Relaxed crystal structures

Tl2Cu2TiSe4 (P42/mcm), relaxed in r2SCAN:
{"group": "P4_2/mcm", "cell": {"a": 5.714, "c": 13.581}, "sites": [["Tl", "4i", 0.24, 0.24, 0], ["Cu", "4e", 0, 0.5, 0.25], ["Ti", "2b", 0, 0, 0.25], ["Se", "8o", 0.2437, 0.2437, 0.3516]]}

Tl2Cu2ZrS4 (C2/m), relaxed in r2SCAN:
{"group": "C2/m", "cell": {"a": 13.858, "b": 3.781, "c": 7.696, "beta": 108.61}, "sites": [["Tl", "4i", 0.3595, 0.5, 0.429], ["Cu", "4i", 0.1796, 0.5, 0.9849], ["Zr", "2a", 0, 0, 0], ["S", "4i", 0.0182, 0.5, 0.78], ["S", "4i", 0.1949, 0, 0.1719]]}

Tl2Cu2ZrSe4 (C2/m), relaxed in r2SCAN:
{"group": "C2/m", "cell": {"a": 14.376, "b": 3.921, "c": 7.968, "beta": 108.66}, "sites": [["Tl", "4i", 0.3609, 0.5, 0.4261], ["Cu", "4i", 0.1827, 0.5, 0.9871], ["Zr", "2a", 0, 0, 0], ["Se", "4i", 0.0185, 0.5, 0.7752], ["Se", "4i", 0.1962, 0, 0.1816]]}
